Relaxed structures: amorphous Ge34Ga8Te58

A learned potential made each cell by melting and quenching, and set its density. DFT then relaxed only the atoms.

A cell of the glass (Ga6Ge27Te46), relaxed in r2SCAN-D3:
79
Lattice="13.6897 0 0 0 13.6897 0 0 0 13.6897" pbc="T T T"
Ge 6.954 2.267 0.034
Te 4.406 3.319 0.085
Ga 7.726 10.456 0.224
Te 4.761 12.925 0.159
Te 10.4 13.658 0.228
Te 0.648 0.569 0.595
Ga 0.885 11.611 0.562
Ga 3.23 1.183 1.178
Ge 9.789 4.887 1.327
Ga 3.17 5.395 1.256
Te 11.883 6.375 1.315
Te 12.529 10.27 1.391
Ge 10.158 8.323 2.087
Te 0.996 4.295 2.242
Ge 0.802 8.543 2.448
Te 2.605 10.675 2.351
Te 7.298 1.463 2.545
Te 7.959 6.405 2.547
Ge 5.086 9.306 2.708
Ge 5.725 12.896 2.704
Te 7.91 11.17 2.766
Ge 9.548 13.475 2.766
Te 3.938 6.931 3.169
Te 10.376 3.203 3.265
Te 3.24 0.994 3.84
Te 12.8 12.88 4.004
Ge 1.939 3.26 4.392
Ge 9.265 5.214 4.523
Ge 11.714 10.36 4.515
Ge 5.399 3.008 4.932
Ge 1.818 11.424 4.958
Te 0.347 9.066 5.142
Te 11.222 6.633 5.504
Te 4.241 9.862 5.469
Te 7.484 8.372 5.776
Te 3.475 4.948 5.873
Te 13.494 3.224 5.953
Ge 12.924 0.608 6.182
Te 7.791 4.154 6.425
Te 7.741 12.305 6.505
Ge 10.569 3.484 6.871
Te 5.078 1.47 7.124
Ga 9.782 8.126 7.13
Ge 6.22 10.226 7.233
Te 10.557 0.81 7.312
Te 10.942 10.604 7.277
Ge 6.582 6.486 7.7
Te 1.185 13.525 7.689
Ge 3.437 3.311 7.929
Te 13.318 9.983 8.608
Ge 1.269 2.3 8.703
Ge 12.403 7.102 8.774
Te 1.132 5.879 8.927
Ge 7.698 12.914 9.058
Te 4.031 8.365 9.165
Te 8.706 7.094 9.278
Te 10.822 4.418 9.392
Te 4.931 4.275 9.905
Te 7.991 1.63 9.979
Ge 12.762 2.724 10.02
Ge 6.177 9.788 10.04
Te 5.279 12.394 9.978
Te 9.262 11.347 10.434
Te 12.139 0.179 10.567
Te 2.698 1.563 10.881
Ge 4.305 6.573 11.031
Ge 12.513 10.348 11.228
Ga 0.46 5.831 11.419
Te 12.162 7.549 11.478
Ge 0.811 0.002 11.652
Te 1.529 11.092 11.727
Ge 6.701 0.349 12.008
Te 13.165 3.649 12.42
Te 6.419 6.932 12.547
Ge 8.461 12.431 12.7
Te 8.865 3.835 12.811
Te 2.376 6.917 12.882
Te 5.352 9.5 13.126
Te 9.317 8.558 13.273

A cell of the glass (Ga6Ge27Te46), relaxed in r2SCAN-D3:
79
Lattice="13.6897 0 0 0 13.6897 0 0 0 13.6897" pbc="T T T"
Ga 11.122 11.959 0.023
Te 2.54 2.386 0.079
Ge 12.905 8.914 0.371
Ge 2.157 13.37 0.356
Te 12.926 0.159 0.57
Te 13.003 4.363 0.701
Ge 11.641 6.683 0.654
Te 4.891 9.204 1.096
Ge 7.38 13.53 1.146
Te 6.642 2.42 1.297
Te 4.91 5.702 2.049
Te 10.083 10.656 2.13
Ge 8.683 5.528 2.721
Te 0.993 7.189 2.718
Ge 2.98 0.191 2.783
Te 10.189 2.662 2.812
Ga 3.493 7.912 2.789
Ge 4.85 1.86 3.245
Ge 8.725 12.742 3.157
Ga 13.023 13.565 3.169
Te 11.165 6.634 3.277
Te 7.655 8.04 3.419
Ge 12.374 4.08 3.475
Te 3.554 4.055 3.83
Te 1.093 1.539 4.105
Te 0.089 11.183 4.065
Te 3.78 11.892 4.334
Te 10.749 0.425 4.624
Ge 5.796 6.233 4.61
Ge 11.18 11.163 4.751
Te 6.603 1.469 5.139
Te 7.742 11.246 5.079
Ge 1.273 7.216 5.41
Te 3.809 8.167 5.402
Ga 8.826 7.693 5.745
Ge 5.759 12.791 5.81
Te 8.785 4.993 5.975
Ge 1.234 12.789 6.158
Te 1.146 4.769 6.461
Te 11.034 9.097 6.51
Te 11.554 4.608 6.666
Te 12.574 0.466 7.13
Te 3.036 1.741 7.238
Ge 13.564 8.501 7.177
Te 7.282 8.632 7.646
Te 5.243 4.721 7.754
Ga 7.439 6.037 8.117
Te 0.545 10.811 8.155
Te 5.445 12.136 8.354
Te 9.231 1.689 8.913
Ge 0.853 1.956 8.904
Ge 1.426 5.807 8.876
Te 3.202 7.656 8.88
Te 9.443 11.828 9.032
Ge 10.564 3.893 9.133
Ge 3.978 0.455 9.224
Te 12.907 7.07 9.38
Ge 11.296 0.086 9.576
Te 9.093 5.825 10.059
Ge 9.817 9.299 10.116
Ge 4.629 4.563 10.296
Ge 1.514 9.154 10.33
Te 1.767 13.513 10.399
Ge 5.729 8.455 10.627
Te 5.71 2.084 10.683
Te 2.053 4.048 10.703
Ge 7.518 12.185 10.984
Te 12.261 3.825 11.114
Te 3.846 10.427 11.248
Te 11.923 10.264 11.873
Te 7.861 9.646 12.045
Te 5.346 6.215 12.193
Te 9.152 13.594 12.865
Ga 4.862 1.547 13.121
Te 1.396 7.643 13.098
Ge 10.657 3.369 13.382
Te 9.22 5.877 13.617
Te 5.194 12.669 13.649
Ge 2.62 10.055 13.662

A cell of the glass (Ga6Ge27Te46), relaxed in r2SCAN-D3:
79
Lattice="13.6897 0 0 0 13.6897 0 0 0 13.6897" pbc="T T T"
Ge 0.623 3.025 0.44
Ge 5.825 8.832 0.378
Ge 4.1 2.381 0.546
Te 0.382 11.7 0.817
Te 8.645 0.336 0.928
Ge 5.465 6.516 1.095
Te 7.929 5.631 1.181
Te 12.244 1.543 1.274
Ga 13.066 6.626 1.423
Te 11.129 8.461 1.473
Te 4.79 13.426 1.659
Ge 10.464 3.508 1.883
Te 1.674 7.943 1.993
Te 2.283 3.365 2.418
Te 7.053 9.912 2.41
Ge 6.89 0.902 2.75
Ge 3.12 10.451 2.67
Ge 13.156 10.072 2.84
Te 11.342 12.197 3.247
Te 6.029 3.293 3.449
Te 12.26 5.016 3.417
Te 4.667 6.428 3.546
Ge 1.999 0.626 3.699
Ge 13.043 0.56 3.687
Ga 10.721 7.148 3.712
Ge 4.955 9.071 3.771
Ge 9.791 2.404 4.128
Te 8.264 6.756 4.631
Te 1.976 11.496 4.833
Te 8.181 0.456 4.973
Ge 8.105 4.041 5.015
Te 11.874 1.942 5.602
Ga 11.069 11.106 5.593
Te 11.68 8.41 5.82
Te 1.362 7.847 5.87
Te 8.502 10.929 5.895
Te 1.426 4.158 5.957
Te 1.946 1.384 6.27
Te 5.499 9.226 6.293
Ga 2.987 9.752 6.599
Ge 9.186 8.48 6.724
Ge 5.035 2.977 6.961
Te 12.738 11.98 7.345
Te 5.204 0.322 7.506
Te 7.465 4.063 7.529
Ge 3.265 5.876 7.739
Te 10.825 4.876 7.898
Ge 13.509 4.57 8.006
Ge 0.179 8.721 8.317
Te 9.545 0.792 8.366
Te 2.313 10.437 9.038
Te 5.159 7.521 9.249
Ge 7.034 0.15 9.308
Te 9.84 8.296 9.329
Ge 11.113 12.468 9.263
Te 3.909 3.64 9.391
Te 13.524 2.421 9.461
Te 1.159 6.326 9.494
Ge 10.956 2.824 9.553
Te 6.99 11.293 9.738
Ge 9.498 10.788 10.2
Ge 3.065 8.397 10.679
Ge 5.294 5.411 10.787
Te 7.831 4.821 10.922
Te 12.971 13.136 10.921
Te 6.093 1.225 11.533
Te 13.348 8.842 11.765
Te 7.251 8.455 12.006
Te 10.401 2.685 12.071
Ga 12.378 11.185 12.523
Te 2.075 1.483 12.671
Ge 9.126 6.658 12.664
Te 3.922 10.196 12.759
Te 9.781 11.168 12.76
Ge 7.815 2.934 12.935
Te 13.499 5.229 12.974
Te 3.871 5.449 13.009
Ge 6.682 12.738 13.266
Ga 1.457 9.455 13.567

A cell of the glass (Ga6Ge27Te46), relaxed in r2SCAN-D3:
79
Lattice="13.6897 0 0 0 13.6897 0 0 0 13.6897" pbc="T T T"
Ge 1.335 5.137 0.095
Te 8.014 0.127 0.343
Ge 5.56 12.767 0.5
Te 13.289 8.653 0.636
Te 9.185 9.693 0.807
Ge 1.136 12.735 1.115
Ge 11.793 6.515 1.164
Te 3.652 4.051 1.254
Te 3.723 8.131 1.374
Te 13.29 4.654 2.082
Ge 6.976 3.123 2.596
Te 9.701 3.774 2.561
Te 9.699 6.594 2.744
Te 11.309 0.021 2.793
Ge 8.719 13.171 2.768
Te 1.032 1.19 2.871
Te 5.239 12.09 2.976
Ga 3.635 10 3.168
Te 1.053 10.785 3.252
Ge 3.573 2.253 3.366
Te 7.52 8.759 4.179
Ge 8.542 11.109 4.235
Te 7.526 1.147 4.372
Te 2.43 4.43 4.485
Ge 0.764 12.944 4.733
Te 11.2 10.56 4.788
Te 6.581 4.577 4.984
Te 0.059 7.22 5.047
Ge 9.248 3.441 5.382
Ge 11.923 13.182 5.453
Te 4.018 9.067 5.57
Te 12.513 3.019 5.666
Te 2.786 13.236 6.346
Ge 12.354 5.578 6.441
Te 7.254 11.896 6.444
Te 9.774 6.079 6.527
Te 5.451 2.77 6.828
Ge 3.126 3.981 6.894
Ge 7.61 9.175 6.876
Ga 2.726 10.722 7.081
Te 10.385 9.698 7.308
Ga 1.121 7.573 7.427
Ge 9.774 12.578 7.643
Te 9.035 1.944 7.948
Te 3.434 6.284 8.116
Te 0.487 9.994 8.095
Ge 12.752 2.373 8.209
Te 12.668 13.438 8.524
Te 1.744 2.561 8.723
Te 5.656 0.012 8.94
Te 13.169 6.046 8.967
Te 4.354 9.767 9.126
Ge 10.746 3.452 9.332
Ge 9.893 5.975 9.317
Te 7.285 5.057 9.371
Ge 7.704 1.196 10.246
Ge 1.966 4.859 10.231
Te 8.527 8.687 10.28
Te 9.034 12.48 10.341
Ga 4.625 11.986 10.576
Ge 6.246 7.217 10.684
Te 11.715 9.825 10.802
Te 4.563 3.454 10.98
Ge 11.413 13.576 10.963
Te 2.956 8.417 11.184
Te 2.303 12.863 11.278
Ge 13.131 7.699 11.633
Te 10.765 2.373 11.698
Ge 7.137 3.842 11.836
Te 10.887 6.086 12.335
Te 0.765 2.81 12.398
Te 5.864 10.715 12.554
Ga 8.884 7.799 12.75
Ge 3.262 2.34 12.968
Te 6.759 6.355 13.243
Ge 3.249 10.109 13.33
Ga 11.405 10.348 13.359
Te 11.886 12.972 13.547
Ge 3.266 13.617 13.605

A cell of the glass (Ga8Ge27Te47), relaxed in r2SCAN-D3:
82
Lattice="13.8403 0 0 0 13.8403 0 0 0 13.8403" pbc="T T T"
Ge 7.355 13.523 0.239
Ga 9.208 5.271 0.623
Te 6.565 6.088 0.751
Ge 5.472 10.166 0.833
Ga 0.078 3.03 0.993
Ge 10.039 10.852 1.055
Ge 6.381 3.415 1.275
Te 2.259 1.644 1.631
Te 10.949 6.868 1.718
Ge 3.931 3.561 1.784
Ge 3.093 7.252 1.862
Te 5.341 12.712 1.854
Te 8.077 9.389 2.062
Te 9.415 13.213 2.091
Te 8.799 3.255 2.301
Te 1.618 12.03 2.322
Ge 11.891 0.65 2.384
Te 0.483 7.386 2.623
Te 12.038 10.085 2.661
Te 12.4 3.525 3.118
Ge 13.087 12.415 3.338
Te 4.483 9.094 3.373
Te 3.426 5.17 3.707
Te 7.982 6.241 4.099
Ga 2.654 10.733 4.341
Ga 13.615 5.584 4.413
Ge 7.747 10.418 4.492
Ge 6.136 12.484 4.483
Te 7.126 1.067 4.621
Ge 9.673 4.377 5.359
Te 10.17 10.437 5.481
Ge 5.941 4.842 5.627
Ge 7.276 8.215 5.693
Te 11.393 6.527 5.775
Te 3.874 12.564 5.787
Ge 13.073 12.951 5.823
Te 1.089 9.304 5.919
Te 10.677 0.171 6.237
Te 1.013 0.91 6.238
Te 1.192 5.175 6.571
Te 4.966 7.258 6.66
Ga 6.489 1.887 7.016
Te 4.074 2.865 7.103
Ge 13.784 11.142 7.401
Te 7.95 4.091 7.565
Ge 12.709 5.319 7.697
Te 6.797 11.646 7.708
Te 11.527 3.046 7.928
Ge 9.293 10.901 7.946
Te 8.652 8.136 8.009
Ge 3.16 9.569 8.168
Ga 13.677 1.583 8.474
Te 12.177 9.476 8.604
Ge 10.368 13.137 8.708
Ge 6.677 0.207 8.774
Ga 6.247 7.565 8.996
Te 1.689 11.579 9.391
Ge 3.963 2.744 9.752
Te 2 7.601 9.895
Te 12.581 13.469 9.949
Te 12.309 6.422 10.125
Te 4.548 0.174 10.245
Te 8.788 0.654 10.213
Te 1.251 2.809 10.288
Te 6.208 5.305 10.289
Ge 9.486 5.992 10.31
Te 5.346 9.704 10.252
Ga 0.191 9.568 10.452
Ge 12.582 3.935 11.299
Ge 3.756 8.323 11.804
Te 9.794 4.042 12.222
Te 9.12 8.086 12.157
Ge 10.222 10.617 12.278
Ge 4.998 6.188 12.415
Te 7.236 11.544 12.431
Te 13.025 9.671 12.879
Te 6.302 1.873 13.004
Ge 11.786 7.198 13.001
Te 3.493 4.152 13.051
Te 0.147 5.171 13.239
Te 2.717 9.833 13.615
Te 12.589 1.005 13.763

A cell of the glass (Ga6Ge27Te46), relaxed in r2SCAN-D3:
79
Lattice="13.6897 0 0 0 13.6897 0 0 0 13.6897" pbc="T T T"
Ge 6.671 3.416 0.029
Te 10.561 5.514 0.107
Te 6.583 0.6 0.404
Ge 9.268 3.267 0.489
Ge 6.263 6.815 0.548
Te 9.598 11.665 0.453
Te 3.8 3.287 0.767
Ge 10.92 0.083 0.969
Te 8.108 8.69 1.015
Te 3.916 7.791 1.093
Ge 1.117 2.03 1.197
Te 13.388 13.338 1.463
Ge 0.815 9.431 2.068
Te 4.706 11.601 2.089
Ga 9.289 6.46 2.159
Te 11.836 9.76 2.263
Te 6.941 5.036 2.385
Ge 1.751 5.439 2.383
Te 13.231 3.733 2.685
Ge 7.633 0.433 2.862
Te 10.004 1.682 2.883
Ga 6.82 10.22 2.927
Ge 4.041 2.406 3.227
Ge 3.404 9.518 3.574
Te 2.191 0.622 4.002
Te 1.066 7.529 4.087
Te 8.203 11.959 4.245
Te 10.721 6.365 4.359
Te 6.23 1.907 4.537
Te 5.83 8.408 4.589
Ge 12.226 8.541 4.61
Te 3.061 4.429 4.66
Ga 0.922 2.822 4.781
Te 12.036 12.716 5.899
Te 2.712 10.664 6.18
Ge 4.102 13.054 6.213
Te 7.778 5.521 6.26
Te 9.068 9.443 6.587
Ga 5.08 9.663 6.811
Te 8.586 1.276 6.884
Ge 5.085 5.905 6.858
Te 13.182 3.174 7.008
Ge 9.979 6.888 7.283
Ge 11.222 10.758 7.445
Te 2.037 6.506 7.571
Te 12.923 8.783 7.623
Ge 12.076 0.801 7.93
Te 6.188 11.843 7.856
Ga 7.781 3.525 7.979
Te 2.723 0.714 8.226
Te 5.095 3.679 8.418
Te 5.625 7.877 8.734
Ga 0.851 4.654 8.949
Ge 9.791 1.135 9.281
Ge 8.445 9.835 9.35
Te 0.368 13.219 9.328
Ge 3.221 7.365 9.784
Te 10.566 11.538 9.818
Te 9.539 3.808 9.863
Te 2.441 10.001 10.009
Ge 4.742 11.391 10.04
Te 9.471 7.423 10.091
Ge 12.049 8.184 10.17
Ge 4.046 0.009 10.502
Te 2.682 3.525 10.646
Te 13.05 5.792 10.742
Te 6.148 1.39 10.88
Te 6.005 5.818 11.812
Ge 3.239 5.926 12.001
Te 6.237 10.484 12
Ge 13.621 0.157 12.095
Ge 8.294 13.209 12.233
Te 0.239 2.861 12.379
Te 10.457 1.485 12.487
Ge 1.72 10.566 12.646
Te 2.599 13.397 12.65
Te 12.046 9.17 12.798
Te 0.688 7.813 13.55
Ge 4.096 10.202 13.586
